Relaxed point defects in BeCN2 (I-4m2)

Each is one defect in a periodic cell, named by the atoms that it adds and removes. Nearby atoms may have rearranged, and its site needn't be the most stable one. Unless it was free, the lattice is the bulk crystal's, which may come from another functional.

One interstitial Sb atom (Be20C20N40Sb, charge -3), loosely relaxed in r2SCAN:
81
Lattice="2.9701 2.9701 8.5706 7.4253 -4.4552 4.2853 5.9402 8.9103 0" pbc="T T T"
Be 0.957 0.311 0.461
N 7.224 8.225 1.77
C 3.054 1.477 2.083
C 8.492 7.627 2.054
C 5.948 1.442 2.204
C 5.828 4.358 2.172
C 6.105 7.809 2.455
N 2.995 1.475 3.301
N 8.811 1.473 3.29
N 8.519 4.488 3.284
N 8.811 7.371 3.299
N 5.941 -1.524 3.388
N 5.88 1.523 3.419
N 5.776 4.415 3.386
N 5.975 7.369 3.636
Be 10.26 7.34 4.137
Be 10.243 1.436 4.21
Be 1.518 1.501 4.207
Be 9.99 4.397 4.174
Be 7.451 -1.342 4.25
Be 4.398 1.454 4.309
Be 7.379 1.652 4.343
Be 4.337 4.396 4.293
Be 7.471 7.379 4.324
Be 7.25 4.362 4.391
Sb 12.466 3.222 4.96
N 7.394 0.113 5.149
N 10.342 2.954 5.108
N 10.27 5.868 5.148
N 7.458 9 5.145
N 4.396 -0.057 5.178
N 10.309 -0.028 5.162
N 4.35 2.92 5.224
N 7.686 -2.652 5.271
N 7.454 2.989 5.279
N 7.394 5.893 5.286
C 7.321 8.841 6.339
C 10.346 -0.015 6.381
C 7.383 0.079 6.371
C 8.181 2.949 6.411
C 9.778 2.924 6.38
C 4.57 2.981 6.428
C 10.324 5.875 6.367
C 10.299 8.846 6.406
C 7.484 -2.742 6.473
C 7.424 5.86 6.498
N 10.374 2.901 7.524
N 7.237 8.614 7.541
N 7.4 0.026 7.587
N 10.36 -0.014 7.596
N 7.752 2.921 7.632
N 4.779 3.049 7.621
N 10.357 5.886 7.593
N 10.261 8.841 7.632
N 7.453 5.846 7.721
N 13.29 5.981 7.665
Be 11.837 2.888 8.44
Be 8.9 -0.01 8.512
Be 6.335 2.808 8.464
Be 5.953 5.913 8.544
Be 11.822 5.933 8.538
Be 8.762 8.57 8.457
Be 9.065 2.875 8.628
Be 8.923 5.78 8.594
Be 6.018 0.097 8.652
N 8.949 -1.487 9.286
N 6.058 4.441 9.435
N 11.807 4.448 9.418
N 11.807 7.43 9.434
N 9.027 1.376 9.52
N 11.783 1.414 9.461
N 6.221 1.482 9.494
N 8.866 7.236 9.522
N 9.006 4.352 9.559
C 14.441 7.398 10.441
C 11.799 4.448 10.639
C 11.624 7.448 10.648
C 8.957 1.392 10.733
C 11.868 1.474 10.671
N 14.066 7.359 11.564
N 11.92 1.546 11.892

One interstitial Sb atom (Be20C20N40Sb, charge -1), loosely relaxed in r2SCAN:
81
Lattice="2.9701 2.9701 8.5706 7.4253 -4.4552 4.2853 5.9402 8.9103 0" pbc="T T T"
N 2.939 4.106 0.881
N 5.875 6.812 1.135
C 2.977 -1.49 2.144
C 3.053 1.367 2.116
C 5.874 4.275 2.147
C 5.975 1.429 2.232
C 5.958 7.125 2.292
N 3.02 1.472 3.328
N 5.844 4.5 3.347
N 8.657 4.637 3.29
N 5.968 -1.19 3.358
N 8.884 1.482 3.418
N 5.954 1.668 3.43
N 8.947 7.522 3.365
N 6.016 7.494 3.465
Be 10.028 5.428 3.857
Sb 11.918 3.92 3.953
Be 7.372 -1.212 4.199
Be 4.363 4.536 4.228
Be 4.606 -1.157 4.293
Be 1.548 1.481 4.277
Be 4.457 1.618 4.275
Be 7.421 1.638 4.333
Be 7.295 4.542 4.304
Be 7.47 7.492 4.311
Be 10.299 1.186 4.362
N 7.643 -2.712 5.249
N 7.435 0.181 5.211
N 4.385 3.074 5.166
N 7.411 6.016 5.216
N 4.48 0.239 5.266
N 7.412 3.116 5.265
N 10.309 6.296 5.257
N 7.502 8.943 5.274
N 10.25 2.279 5.529
C 4.64 3.042 6.349
C 10.361 -0.204 6.379
C 7.36 0.07 6.423
C 7.44 5.881 6.429
C 10.359 6.03 6.445
C 7.518 -2.882 6.455
C 4.411 0.08 6.472
C 7.575 2.976 6.475
C 7.434 8.847 6.481
C 10.393 2.583 6.669
N 7.307 -0.052 7.634
N 10.353 -0.009 7.581
N 4.853 3.023 7.556
N 7.454 5.712 7.639
N 10.413 5.765 7.639
N 7.674 2.789 7.676
N 13.374 5.846 7.655
N 7.382 8.735 7.711
N 10.314 8.784 7.677
N 10.511 2.94 7.847
Be 3.571 3.579 8.42
Be 8.856 -0.041 8.531
Be 5.95 5.704 8.532
Be 6.214 2.815 8.556
Be 11.96 2.997 8.631
Be 8.936 5.633 8.584
Be 11.904 5.821 8.553
Be 8.884 8.549 8.629
Be 11.823 8.814 8.565
Be 9.102 2.722 8.776
N 8.892 -1.529 9.3
N 11.807 7.31 9.443
N 5.936 1.378 9.497
N 11.932 1.481 9.48
N 6.05 4.248 9.469
N 8.885 7.067 9.509
N 8.964 1.257 9.585
N 8.956 4.239 9.595
N 11.954 4.451 9.555
C 14.522 7.506 10.516
C 11.694 7.431 10.648
C 11.888 1.456 10.692
C 8.754 1.018 10.839
C 11.898 4.459 10.771
N 8.167 -0.271 11.19
N 11.873 1.425 11.917

One interstitial Sb atom (Be20C20N40Sb, charge +1), loosely relaxed in r2SCAN:
81
Lattice="2.9701 2.9701 8.5706 7.4253 -4.4552 4.2853 5.9402 8.9103 0" pbc="T T T"
N 2.93 1.391 0.907
Sb 5.057 6.639 1.125
N 6.074 8.423 1.417
C 5.893 1.359 2.134
C 2.942 1.45 2.127
C 5.988 4.176 2.124
C 8.868 7.371 2.087
C 6.071 8.202 2.632
N 5.971 -1.365 3.301
N 2.953 1.539 3.345
N 5.894 1.579 3.336
N 5.988 4.481 3.309
N 8.963 4.491 3.328
N 8.939 7.442 3.308
N 8.81 1.524 3.351
N 5.999 7.575 3.676
Be 4.498 -1.466 4.207
Be 7.425 -1.164 4.242
Be 10.221 1.29 4.2
Be 7.488 -3.972 4.345
Be 4.424 1.535 4.255
Be 7.356 1.662 4.269
Be 4.459 4.445 4.282
Be 10.411 4.448 4.258
Be 7.481 4.535 4.261
Be 7.555 7.447 4.354
N 4.455 0.027 5.131
N 10.478 2.881 5.108
N 10.36 -0.093 5.221
N 7.381 0.264 5.205
N 4.464 2.971 5.212
N 7.454 3.111 5.184
N 10.435 5.95 5.153
N 7.512 5.984 5.221
N 7.523 9.015 5.162
N 7.424 -2.469 5.26
C 7.369 8.788 6.341
C 10.36 8.829 6.339
C 10.361 -0.083 6.448
C 7.386 0.138 6.418
C 4.426 3.009 6.432
C 7.405 2.996 6.401
C 7.449 5.85 6.433
C 10.399 5.865 6.371
C 7.414 -2.597 6.468
C 10.727 2.752 6.451
N 7.268 8.435 7.514
N 7.382 -0.044 7.627
N 7.36 2.85 7.612
N 10.352 2.912 7.629
N 7.414 5.707 7.646
N 10.366 5.772 7.593
N 10.319 8.666 7.561
N 10.379 -0.066 7.665
N 4.411 3.069 7.656
N 13.354 6.025 7.662
Be 8.884 8.083 8.201
Be 8.863 2.814 8.495
Be 5.894 2.904 8.546
Be 8.904 5.544 8.532
Be 11.837 5.915 8.548
Be 11.818 8.821 8.525
Be 8.929 -2.905 8.57
Be 8.864 -0.072 8.571
Be 5.927 5.845 8.57
Be 11.789 2.95 8.661
N 5.815 1.383 9.436
N 8.866 1.369 9.442
N 11.87 1.442 9.487
N 8.866 4.17 9.497
N 11.79 4.471 9.485
N 8.921 6.948 9.486
N 11.817 7.379 9.459
N 8.891 -1.499 9.557
C 8.91 1.472 10.656
C 11.891 1.502 10.709
C 11.79 4.491 10.702
C 11.888 7.417 10.678
C 8.961 -1.469 10.774
N 11.898 1.595 11.926
N 14.942 7.49 12.003

One interstitial Sb atom (Be20C20N40Sb, charge +3), loosely relaxed in r2SCAN:
81
Lattice="2.9701 2.9701 8.5706 7.4253 -4.4552 4.2853 5.9402 8.9103 0" pbc="T T T"
Be 1.061 0.941 0.566
N 2.717 1.323 0.889
N 6.412 8.565 1.486
C 2.878 1.412 2.125
C 8.881 7.318 2.116
C 5.893 1.4 2.153
C 5.902 4.36 2.17
C 6.09 8.055 2.551
N 5.902 -1.409 3.323
N 2.963 1.517 3.32
N 8.872 7.381 3.337
N 8.986 1.539 3.361
N 5.946 1.617 3.352
N 8.876 4.468 3.393
N 5.927 4.551 3.375
N 5.849 7.422 3.549
Be 4.448 -1.501 4.21
Be 10.433 1.279 4.23
Be 4.475 1.532 4.245
Be 7.345 -1.141 4.256
Be 7.458 1.683 4.254
Be 10.324 4.418 4.262
Be 4.436 4.532 4.255
Be 7.403 4.543 4.291
Be 7.437 7.362 4.317
N 4.436 0.028 5.113
N 10.738 2.844 5.127
N 7.387 8.949 5.106
N 10.352 -0.123 5.191
N 7.392 0.306 5.184
N 4.453 3.004 5.242
N 7.472 3.11 5.199
N 10.407 5.884 5.2
N 7.425 5.979 5.267
N 7.431 -2.341 5.381
C 4.516 -0.08 6.318
C 7.417 8.708 6.293
C 10.391 -0.074 6.41
C 7.427 0.167 6.394
C 10.525 2.875 6.362
C 4.409 3.001 6.444
C 7.423 2.992 6.409
C 10.254 5.904 6.405
C 7.336 5.845 6.476
C 7.287 -2.54 6.573
N 7.494 8.422 7.493
N 10.477 8.684 7.545
N 7.452 -0.037 7.601
N 10.42 -0.017 7.628
N 7.388 2.846 7.623
N 10.341 2.93 7.555
N 10.126 5.987 7.635
N 4.367 2.921 7.691
N 7.278 5.699 7.688
N 13.173 5.996 7.734
Be 9.133 7.764 8.082
Be 8.929 -0.012 8.491
Be 8.855 2.82 8.544
Be 14.728 5.95 8.529
Be 11.942 8.783 8.545
Sb 8.613 10.455 8.471
Be 6.01 2.77 8.555
Be 11.765 2.968 8.647
Be 8.713 5.611 8.625
Be 5.825 5.873 8.55
Be 11.697 5.918 8.622
N 8.899 -1.496 9.407
N 5.916 1.337 9.461
N 8.895 1.379 9.456
N 11.784 1.488 9.497
N 8.786 4.207 9.514
N 11.693 4.448 9.5
N 8.83 7.117 9.541
N 11.795 7.376 9.521
C 14.762 7.395 10.608
C 8.885 1.456 10.673
C 11.795 1.503 10.714
C 11.844 4.476 10.715
C 11.824 7.405 10.742
N 14.694 7.339 11.841
N 11.797 1.531 11.937

One interstitial Sb atom (Be20C20N40Sb, charge -2, atomic moments summing to 0.6 μB), loosely relaxed in r2SCAN:
81
Lattice="2.9701 2.9701 8.5706 7.4253 -4.4552 4.2853 5.9402 8.9103 0" pbc="T T T"
N 2.938 1.465 0.874
N 5.972 7.973 1.071
C 5.989 3.519 2.037
C 2.932 -1.465 2.113
C 2.956 1.479 2.099
C 5.941 1.975 2.127
Sb 5.468 6.11 2.063
C 5.982 8.538 2.221
N 5.984 4.318 3.186
N 5.949 1.428 3.344
N 2.971 1.492 3.319
N 8.897 7.488 3.335
N 5.936 -1.491 3.405
N 8.92 1.506 3.415
N 8.901 4.442 3.364
N 5.939 7.699 3.368
Be 7.422 -4.219 4.227
Be 4.537 1.461 4.176
Be 7.312 1.491 4.249
Be 4.484 4.391 4.201
Be 7.368 4.412 4.205
Be 7.383 7.534 4.25
Be 4.445 -1.468 4.253
Be 10.379 1.453 4.316
Be 10.367 4.455 4.275
Be 7.408 -1.465 4.404
N 4.427 2.964 5.137
N 7.353 5.979 5.057
N 10.34 5.96 5.133
N 10.36 -0.088 5.171
N 4.445 0.004 5.198
N 7.415 0.06 5.241
N 7.402 3.026 5.236
N 10.336 2.987 5.232
N 7.432 -2.863 5.261
N 7.468 8.978 5.261
C 7.367 5.907 6.278
C 10.334 -0.071 6.395
C 4.446 2.984 6.356
C 10.434 5.909 6.352
C 10.38 8.861 6.409
C 7.404 0.06 6.46
C 7.407 2.991 6.456
C 10.309 3.002 6.46
C 13.389 5.587 6.488
C 7.461 8.897 6.472
N 7.387 5.813 7.497
N 10.344 -0.016 7.615
N 4.457 3.01 7.578
N 10.478 5.825 7.565
N 10.372 8.768 7.637
N 7.393 0.078 7.681
N 7.401 2.935 7.679
N 10.328 3.007 7.681
N 13.39 6.166 7.694
N 7.464 8.777 7.704
Be 8.914 5.626 8.401
Be 8.959 8.259 8.4
Be 8.853 -2.857 8.518
Be 5.9 2.964 8.539
Be 5.914 5.881 8.502
Be 11.988 6.001 8.529
Be 8.877 0.025 8.576
Be 11.877 3.1 8.59
Be 11.857 8.901 8.562
Be 8.855 2.978 8.709
N 11.914 1.486 9.408
N 8.947 6.943 9.391
N 8.933 -1.429 9.493
N 5.871 1.477 9.463
N 8.903 1.454 9.535
N 8.862 4.404 9.509
N 11.844 4.511 9.544
N 11.847 7.466 9.496
C 11.869 1.49 10.64
C 8.889 -1.449 10.709
C 11.861 7.447 10.713
C 8.91 1.474 10.759
C 11.869 4.488 10.763
N 11.848 1.501 11.862
N 14.804 7.451 11.93

One interstitial Sb atom (Be20C20N40Sb, atomic moments summing to 0.5 μB), loosely relaxed in r2SCAN:
81
Lattice="2.9701 2.9701 8.5706 7.4253 -4.4552 4.2853 5.9402 8.9103 0" pbc="T T T"
N 2.901 1.303 0.842
N 2.958 4.189 0.875
N 5.943 6.772 1.149
C 2.971 1.372 2.083
C 8.921 7.378 2.14
C 5.949 1.405 2.224
C 5.866 4.256 2.156
C 5.987 7.089 2.301
N 5.953 -1.161 3.339
N 3.019 1.444 3.279
N 8.663 4.607 3.295
N 8.886 1.466 3.413
N 5.945 1.668 3.417
N 5.827 4.491 3.355
N 8.974 7.394 3.374
N 6.012 7.465 3.478
Be 9.884 5.673 3.759
Sb 12.012 3.972 4.032
Be 7.282 -1.191 4.24
Be 4.354 4.504 4.225
Be 4.645 -1.133 4.319
Be 10.326 1.254 4.343
Be 4.473 1.616 4.284
Be 7.412 1.629 4.325
Be 7.289 4.511 4.296
Be 7.453 7.45 4.32
Be 7.441 10.358 4.314
N 7.554 -2.667 5.243
N 7.419 0.188 5.223
N 4.344 3.058 5.167
N 7.411 5.979 5.221
N 4.47 0.247 5.265
N 7.402 3.096 5.262
N 10.331 6.299 5.257
N 7.508 8.906 5.257
N 10.347 2.448 5.433
C 7.479 -2.872 6.449
C 10.361 -0.164 6.378
C 7.356 0.058 6.435
C 4.565 3.024 6.356
C 7.451 5.863 6.431
C 10.363 6.01 6.438
C 4.414 0.071 6.47
C 7.54 2.958 6.471
C 7.444 8.835 6.467
C 10.419 2.649 6.614
N 7.311 -0.089 7.643
N 10.339 -0.026 7.584
N 4.765 3.003 7.562
N 7.475 5.717 7.645
N 10.407 5.731 7.629
N 13.363 5.822 7.642
N 7.625 2.773 7.676
N 7.397 8.745 7.696
N 10.326 8.75 7.667
N 10.489 2.891 7.818
Be 6.168 2.747 8.511
Be 4.334 4.293 8.549
Be 6.055 5.822 8.533
Be 8.846 -0.082 8.556
Be 11.949 2.992 8.605
Be 8.956 5.615 8.593
Be 11.884 5.794 8.553
Be 8.9 8.533 8.635
Be 11.818 8.763 8.555
Be 9.066 2.685 8.767
N 8.871 -1.569 9.33
N 11.801 7.278 9.449
N 5.921 1.371 9.5
N 11.909 1.469 9.526
N 11.929 4.418 9.548
N 8.885 7.041 9.521
N 8.953 1.225 9.577
N 8.909 4.203 9.587
C 14.482 7.463 10.551
C 11.89 1.403 10.721
C 11.692 7.393 10.654
C 8.751 1.013 10.837
C 11.887 4.431 10.764
N 8.184 -0.278 11.216
N 11.892 1.331 11.962

One interstitial Sb atom (Be20C20N40Sb, charge +2, atomic moments summing to 0.5 μB), loosely relaxed in r2SCAN:
81
Lattice="2.9701 2.9701 8.5706 7.4253 -4.4552 4.2853 5.9402 8.9103 0" pbc="T T T"
N 5.918 7.438 0.836
N 2.968 4.019 0.936
C 3.046 1.353 2.115
C 5.849 4.443 2.112
C 5.94 7.447 2.073
C 5.979 1.509 2.191
C 8.92 7.37 2.175
N 3.003 1.483 3.329
N 5.797 4.467 3.33
N 8.613 4.676 3.313
N 5.945 7.463 3.288
N 5.93 -1.459 3.417
N 8.934 1.38 3.419
N 5.979 1.54 3.41
N 8.893 7.446 3.42
Be 7.464 -1.517 4.277
Be 4.544 -1.185 4.343
Be 10.364 1.029 4.341
Be 7.447 1.462 4.312
Be 4.468 1.622 4.274
Sb 10.965 3.882 4.313
Be 7.186 4.388 4.262
Be 4.354 4.51 4.266
Be 8.908 5.989 4.308
Be 7.308 7.584 4.269
N 7.421 5.995 5.141
N 7.548 -3.016 5.163
N 7.451 -0.037 5.19
N 4.476 0.225 5.243
N 7.459 3 5.208
N 4.454 3.069 5.192
N 7.423 8.966 5.217
N 10.164 6.367 5.331
N 10.432 2.159 5.544
C 7.475 -3.015 6.384
C 10.358 -0.26 6.429
C 7.4 -0.022 6.407
C 4.693 2.977 6.384
C 7.574 2.956 6.429
C 7.435 5.916 6.389
C 7.408 8.888 6.433
C 4.454 0.113 6.456
C 10.314 6.142 6.529
C 10.443 2.52 6.701
N 7.364 0.01 7.629
N 10.327 0.012 7.619
N 4.851 2.857 7.588
N 7.649 2.885 7.642
N 7.452 5.808 7.585
N 13.369 5.89 7.603
N 10.44 5.87 7.701
N 7.391 8.804 7.661
N 10.379 8.867 7.668
N 10.466 2.997 7.82
Be 8.915 -2.946 8.488
Be 8.843 0.035 8.514
Be 6.198 2.825 8.539
Be 3.404 3.005 8.48
Be 8.906 8.843 8.546
Be 11.875 8.827 8.523
Be 11.926 2.991 8.641
Be 5.921 5.644 8.558
Be 8.936 5.879 8.623
Be 11.958 5.851 8.577
Be 9.002 2.968 8.67
N 8.861 -1.481 9.32
N 5.989 1.36 9.549
N 8.92 1.444 9.542
N 11.926 1.503 9.479
N 6.059 4.216 9.471
N 8.934 4.45 9.54
N 11.974 4.444 9.549
N 11.91 7.349 9.482
N 8.885 7.389 9.463
C 9.314 -1.454 10.448
C 11.9 1.43 10.698
C 11.732 7.487 10.668
C 8.905 1.464 10.76
C 11.931 4.407 10.768
N 9.66 -1.422 11.609
N 11.892 1.346 11.915
